Relaxed structures: C2/c MgGeO3(110) on R-3m SnSb2Te4(0001)

3 cells of MgGeO3(110) on 6 of SnSb2Te4(0001), with [1-1-2] along [1-210]; the film is strained by +1.3% and −3.4% in the plane and +1.2% along its normal. The learned potential PET-MAD placed the film on the substrate, for up to three pairs of terminations. DFT then relaxed up to 6 Å on each side of the interface, with the rest of the substrate held and the rest of the film rigid, and the same atoms of each slab alone.

The interface (36 Ge, 36 Mg, 108 O, 24 Sb, 12 Sn and 48 Te atoms), relaxed in r2SCAN+rVV10:
264
Lattice="-8.6659 0 0 2.1665 -11.2573 0 0 0 60.48" pbc="T T F"
Te -4.331 -10.002 6.793
Te 0.002 -10.002 6.793
Te -6.498 -6.25 6.793
Te -2.165 -6.25 6.793
Te -4.331 -2.498 6.793
Te 0.002 -2.498 6.793
Sb -6.495 -11.251 8.458
Sb -2.162 -11.251 8.458
Sb -4.329 -7.498 8.458
Sb 0.004 -7.498 8.458
Sb -6.495 -3.746 8.458
Sb -2.162 -3.746 8.458
Te -6.501 -8.754 10.441
Te -2.168 -8.754 10.441
Te -4.335 -5.001 10.441
Te -0.002 -5.001 10.441
Te -6.501 -1.249 10.441
Te -2.168 -1.249 10.441
Sn -4.333 -10.007 12.315
Sn 0 -10.007 12.315
Sn -6.499 -6.254 12.315
Sn -2.167 -6.254 12.315
Sn -4.333 -2.502 12.315
Sn 0 -2.502 12.315
Te -4.333 -7.505 14.195
Te 0 -7.505 14.195
Te -6.499 -3.752 14.195
Te -2.167 -3.752 14.195
Te -4.333 0 14.195
Te 0 0 14.195
Sb -6.499 -8.756 16.17
Sb -2.167 -8.756 16.17
Sb -4.333 -5.003 16.17
Sb 0 -5.003 16.17
Sb -6.499 -1.251 16.17
Sb -2.167 -1.251 16.17
Te -4.333 -10.007 17.828
Te 0 -10.007 17.828
Te -6.499 -6.254 17.828
Te -2.167 -6.254 17.828
Te -4.333 -2.502 17.828
Te 0 -2.502 17.828
Te -4.333 -7.505 20.904
Te 0 -7.505 20.904
Te -6.499 -3.752 20.904
Te -2.167 -3.752 20.904
Te -4.333 0 20.904
Te 0 0 20.904
Sb -6.499 -8.756 22.562
Sb -2.167 -8.756 22.562
Sb -4.333 -5.003 22.562
Sb 0 -5.003 22.562
Sb -6.499 -1.251 22.562
Sb -2.167 -1.251 22.562
Te -4.333 -10.007 24.537
Te 0 -10.007 24.537
Te -6.499 -6.254 24.537
Te -2.167 -6.254 24.537
Te -4.333 -2.502 24.537
Te 0 -2.502 24.537
Sn -4.333 -7.505 26.418
Sn 0 -7.505 26.418
Sn -6.499 -3.752 26.418
Sn -2.167 -3.752 26.418
Sn -4.333 0 26.418
Sn 0 0 26.418
Te -6.507 -8.771 28.321
Te -2.181 -8.738 28.291
Te -4.307 -5.02 28.296
Te 0.006 -5.022 28.333
Te -6.486 -1.287 28.306
Te -2.182 -1.27 28.294
Sb 0.08 -9.983 30.223
Sb -2.164 -6.28 30.231
Sb -4.337 -9.97 30.317
Sb -6.497 -6.218 30.294
Sb -4.398 -2.463 30.318
Sb 0 -2.481 30.327
Te 2.14 -11.205 31.917
Te 0.063 -7.534 31.874
Te -4.318 -7.57 31.976
Te -2.132 -3.766 31.963
Te -6.546 -3.739 31.984
Te -4.371 -0.053 31.988
O -1.498 -9.251 34.311
O -5.11 -5.56 34.318
O -0.03 -1.84 34.335
Mg -3.213 -9.875 34.907
Mg -1.787 -2.387 34.895
O -5.066 -10.609 34.992
Mg -6.825 -6.112 34.971
O -3.657 -3.085 35.013
O -0.005 -6.826 35.054
Ge -0.556 -8.419 35.441
Ge -4.171 -4.68 35.423
Ge -7.772 -0.939 35.428
O -2.549 -0.748 35.633
O -4.004 -8.262 35.66
O -7.612 -4.488 35.666
O 0.862 -9.449 35.999
O -2.753 -5.7 35.998
O -6.35 -1.94 36.017
Mg -5.762 -9.013 36.114
Mg -0.714 -5.23 36.12
Mg -4.317 -1.484 36.1
O -2.734 -10.855 36.597
O -6.339 -7.12 36.619
O -1.309 -3.352 36.596
Ge 0.482 -11.052 36.763
Ge -3.132 -7.297 36.773
Ge -6.732 -3.538 36.783
O -1.516 -8.115 36.99
O -5.126 -4.376 36.982
O -0.064 -0.604 36.975
O -5.044 -9.689 37.925
O 0.012 -5.931 37.928
O -3.604 -2.176 37.919
Ge -3.454 -10.525 38.113
Ge -7.07 -6.777 38.126
Ge -2.019 -3.018 38.115
O -0.229 -10.744 38.295
O -3.84 -6.988 38.305
O -7.453 -3.234 38.309
O 1.238 -8.404 38.802
O -2.371 -4.647 38.794
O -5.982 -0.893 38.795
Mg -0.801 -8.924 38.946
Mg -4.411 -5.171 38.946
Mg -8.022 -1.416 38.947
O -2.686 -9.619 39.374
Ge -6.066 -9.431 39.383
O -6.298 -5.866 39.379
Ge -1.014 -5.676 39.383
O -1.245 -2.113 39.372
Ge -4.623 -1.922 39.38
O -6.519 -10.997 39.843
O -1.463 -7.244 39.844
O -5.074 -3.49 39.838
Mg -3.336 -7.778 40.144
Mg -6.947 -4.025 40.144
Mg -1.892 -0.273 40.144
O -5.24 -8.486 40.569
O -0.185 -4.734 40.569
O -3.795 -0.981 40.569
O -0.426 -9.725 40.877
O -4.037 -5.972 40.877
O -7.648 -2.22 40.877
Mg -2.329 -10.432 41.303
Mg -5.94 -6.679 41.303
Mg -0.885 -2.927 41.303
O -4.204 -11.016 41.644
O 0.851 -7.264 41.644
O -2.76 -3.511 41.644
Ge 0.375 -8.822 42.116
O -2.978 -8.588 42.052
Ge -3.236 -5.07 42.116
O -6.589 -4.835 42.052
Ge -6.846 -1.317 42.116
O -1.534 -1.083 42.052
Mg -4.883 -9.294 42.453
Mg 0.172 -5.542 42.453
Mg -3.438 -1.789 42.453
O 1.759 -9.851 42.66
O -1.852 -6.098 42.66
O -5.462 -2.346 42.66
O -1.795 -11.179 43.122
O -5.406 -7.427 43.122
O -0.351 -3.674 43.122
Ge -2.228 -7.715 43.353
Ge -5.839 -3.962 43.353
Ge -0.784 -0.21 43.353
O -0.641 -8.565 43.593
O -4.252 -4.813 43.593
O -7.863 -1.06 43.593
O -4.156 -10.018 44.378
O 0.899 -6.265 44.378
O -2.712 -2.513 44.378
Ge -2.57 -10.868 44.616
Ge -6.18 -7.116 44.616
Ge -1.125 -3.364 44.616
O 0.608 -11.158 44.848
O -3.003 -7.405 44.848
O -6.614 -3.653 44.848
O -6.557 -8.732 45.312
O -1.502 -4.979 45.312
O -5.113 -1.227 45.312
Mg 0.085 -9.29 45.518
Mg -3.525 -5.538 45.518
Mg -7.136 -1.785 45.518
O -1.819 -9.998 45.919
Ge -5.173 -9.762 45.854
O -5.43 -6.246 45.919
Ge -0.118 -6.009 45.854
O -0.375 -2.493 45.919
Ge -3.729 -2.257 45.854
O -0.593 -7.567 46.328
O -4.203 -3.815 46.328
O -7.814 -0.062 46.328
Mg -2.467 -8.153 46.668
Mg -6.078 -4.401 46.668
Mg -1.023 -0.648 46.668
O -4.371 -8.861 47.094
O 0.684 -5.109 47.094
O -2.926 -1.356 47.094
O 0.443 -10.1 47.401
O -3.168 -6.348 47.401
O -6.779 -2.595 47.401
Mg -1.46 -10.807 47.827
Mg -5.071 -7.054 47.827
Mg -0.016 -3.302 47.827
O -6.946 -7.639 48.169
O -1.891 -3.886 48.169
O -5.502 -0.134 48.169
Ge 1.273 -9.201 48.613
O -2.118 -8.991 48.594
Ge -2.337 -5.448 48.613
O -5.728 -5.238 48.594
Ge -5.948 -1.696 48.613
O -0.673 -1.486 48.594
Mg -4 -9.693 49.036
Mg 1.055 -5.941 49.036
Mg -2.556 -2.188 49.036
O -6.031 -10.228 49.176
O -0.976 -6.476 49.176
O -4.587 -2.723 49.176
O -4.578 -7.876 49.675
O 0.477 -4.124 49.675
O -3.134 -0.372 49.675
Ge -1.339 -8.098 49.855
Ge -4.95 -4.346 49.855
Ge 0.105 -0.593 49.855
O 0.239 -8.949 50.061
O -3.372 -5.196 50.061
O -6.983 -1.444 50.061
O -3.293 -10.523 51.032
O -6.904 -6.771 51.032
O -1.849 -3.018 51.032
Ge -5.283 -7.583 51.214
Ge -0.228 -3.831 51.214
Ge -3.839 -0.078 51.214
O -2.067 -7.75 51.357
O -5.678 -3.997 51.357
O -0.623 -0.245 51.357
Mg 0.969 -9.605 51.871
Mg -2.642 -5.853 51.871
Mg -6.253 -2.1 51.871
O -5.658 -9.177 51.99
O -0.603 -5.424 51.99
O -4.214 -1.672 51.99
O -0.785 -10.374 52.318
O -4.395 -6.622 52.318
O -8.006 -2.869 52.318
Ge -4.244 -10.195 52.595
Ge 0.811 -6.443 52.595
Ge -2.8 -2.69 52.595
Mg -1.6 -8.763 52.994
O 0.236 -8.023 53.011
Mg -5.211 -5.011 52.994
O -3.375 -4.27 53.011
Mg -0.156 -1.258 52.994
O -6.985 -0.518 53.011
O -3.289 -9.319 53.673
O -6.9 -5.567 53.673
O -1.845 -1.814 53.673

The strained slab of C2/c MgGeO3(110) alone (36 Ge, 36 Mg and 108 O atoms), relaxed in r2SCAN+rVV10:
180
Lattice="-8.6659 0 0 2.1665 -11.2573 0 0 0 33.6" pbc="T T F"
O -1.511 -9.32 7.112
O -5.122 -5.568 7.112
O -0.067 -1.816 7.112
O -5.046 -10.61 7.777
Mg -3.206 -9.868 7.781
O 0.009 -6.858 7.777
Mg -6.817 -6.116 7.781
O -3.602 -3.106 7.777
Mg -1.762 -2.364 7.781
Ge -0.56 -8.44 8.192
Ge -4.171 -4.687 8.192
Ge -7.782 -0.935 8.192
O -4.016 -8.258 8.473
O -7.627 -4.506 8.473
O -2.572 -0.753 8.473
O 0.86 -9.453 8.792
O -2.751 -5.701 8.792
O -6.362 -1.948 8.792
Mg -5.767 -9.025 8.924
Mg -0.712 -5.272 8.924
Mg -4.323 -1.52 8.924
O -2.738 -10.881 9.427
O -6.349 -7.128 9.427
O -1.294 -3.376 9.427
Ge 0.483 -11.046 9.572
Ge -3.128 -7.293 9.572
Ge -6.739 -3.541 9.572
O -1.507 -8.105 9.758
O -5.117 -4.353 9.758
O -0.062 -0.601 9.758
O -5.046 -9.695 10.736
O 0.009 -5.943 10.736
O -3.602 -2.191 10.736
Ge -3.462 -10.537 10.936
Ge -7.073 -6.785 10.936
Ge -2.018 -3.033 10.936
O -0.221 -10.742 11.108
O -3.832 -6.99 11.108
O -7.443 -3.238 11.108
O 1.236 -8.411 11.612
O -2.375 -4.658 11.612
O -5.986 -0.906 11.612
Mg -0.801 -8.929 11.748
Mg -4.412 -5.176 11.748
Mg -8.023 -1.424 11.748
O -2.687 -9.622 12.183
Ge -6.07 -9.438 12.195
O -6.298 -5.869 12.183
Ge -1.015 -5.686 12.194
O -1.243 -2.117 12.183
Ge -4.625 -1.933 12.194
O -6.518 -11.006 12.65
O -1.463 -7.254 12.65
O -5.074 -3.501 12.65
Mg -3.337 -7.782 12.95
Mg -6.948 -4.029 12.95
Mg -1.892 -0.277 12.95
O -5.24 -8.49 13.376
O -0.185 -4.738 13.376
O -3.796 -0.985 13.376
O -0.427 -9.729 13.683
O -4.038 -5.977 13.683
O -7.649 -2.224 13.683
Mg -2.33 -10.436 14.109
Mg -5.941 -6.684 14.109
Mg -0.886 -2.931 14.109
O -4.205 -11.02 14.451
O 0.85 -7.268 14.451
O -2.761 -3.515 14.451
Ge 0.374 -8.826 14.922
O -2.979 -8.592 14.859
Ge -3.236 -5.074 14.922
O -6.59 -4.84 14.859
Ge -6.847 -1.321 14.922
O -1.534 -1.087 14.859
Mg -4.884 -9.298 15.26
Mg 0.171 -5.546 15.26
Mg -3.439 -1.793 15.26
O 1.758 -9.855 15.467
O -1.852 -6.103 15.467
O -5.463 -2.35 15.467
O -1.796 -11.184 15.929
O -5.407 -7.431 15.929
O -0.351 -3.679 15.929
Ge -2.229 -7.719 16.16
Ge -5.84 -3.966 16.16
Ge -0.785 -0.214 16.16
O -0.642 -8.57 16.399
O -4.253 -4.817 16.399
O -7.863 -1.065 16.399
O -4.157 -10.022 17.184
O 0.898 -6.269 17.184
O -2.713 -2.517 17.184
Ge -2.57 -10.873 17.423
Ge -6.181 -7.12 17.423
Ge -1.126 -3.368 17.423
O 0.607 -11.162 17.654
O -3.004 -7.409 17.654
O -6.615 -3.657 17.654
O -6.558 -8.736 18.119
O -1.503 -4.983 18.119
O -5.114 -1.231 18.119
Mg 0.085 -9.294 18.325
Mg -3.526 -5.542 18.325
Mg -7.137 -1.789 18.325
O -1.82 -10.002 18.726
Ge -5.174 -9.766 18.661
O -5.431 -6.25 18.726
Ge -0.119 -6.013 18.661
O -0.376 -2.498 18.726
Ge -3.73 -2.261 18.661
O -0.594 -7.571 19.134
O -4.204 -3.819 19.134
O -7.815 -0.067 19.134
Mg -2.468 -8.157 19.475
Mg -6.079 -4.405 19.475
Mg -1.024 -0.652 19.475
O -4.372 -8.866 19.9
O 0.683 -5.113 19.9
O -2.927 -1.361 19.9
O 0.442 -10.104 20.208
O -3.169 -6.352 20.208
O -6.78 -2.599 20.208
Mg -1.461 -10.811 20.634
Mg -5.072 -7.059 20.634
Mg -0.017 -3.306 20.634
O -6.947 -7.643 20.975
O -1.892 -3.891 20.975
O -5.503 -0.138 20.975
Ge 1.273 -9.205 21.42
O -2.118 -8.995 21.4
Ge -2.338 -5.453 21.42
O -5.729 -5.242 21.4
Ge -5.949 -1.7 21.42
O -0.674 -1.49 21.4
Mg -4.001 -9.697 21.843
Mg 1.054 -5.945 21.843
Mg -2.557 -2.192 21.843
O -6.032 -10.232 21.983
O -0.977 -6.48 21.983
O -4.587 -2.728 21.983
O -4.579 -7.881 22.482
O 0.476 -4.128 22.482
O -3.134 -0.376 22.482
Ge -1.34 -8.102 22.661
Ge -4.95 -4.35 22.661
Ge 0.105 -0.598 22.661
O 0.238 -8.953 22.867
O -3.373 -5.2 22.867
O -6.984 -1.448 22.867
O -3.294 -10.527 23.838
O -6.905 -6.775 23.838
O -1.85 -3.023 23.838
Ge -5.284 -7.587 24.021
Ge -0.229 -3.835 24.021
Ge -3.84 -0.083 24.021
O -2.068 -7.754 24.164
O -5.679 -4.001 24.164
O -0.624 -0.249 24.164
Mg 0.968 -9.61 24.677
Mg -2.642 -5.857 24.677
Mg -6.253 -2.105 24.677
O -5.659 -9.181 24.797
O -0.604 -5.429 24.797
O -4.215 -1.676 24.797
O -0.785 -10.378 25.124
O -4.396 -6.626 25.124
O -8.007 -2.873 25.124
Ge -4.245 -10.199 25.402
Ge 0.81 -6.447 25.402
Ge -2.801 -2.695 25.402
Mg -1.601 -8.767 25.801
O 0.235 -8.027 25.818
Mg -5.212 -5.015 25.801
O -3.375 -4.274 25.818
Mg -0.157 -1.262 25.801
O -6.986 -0.522 25.818
O -3.29 -9.323 26.479
O -6.9 -5.571 26.479
O -1.845 -1.818 26.479
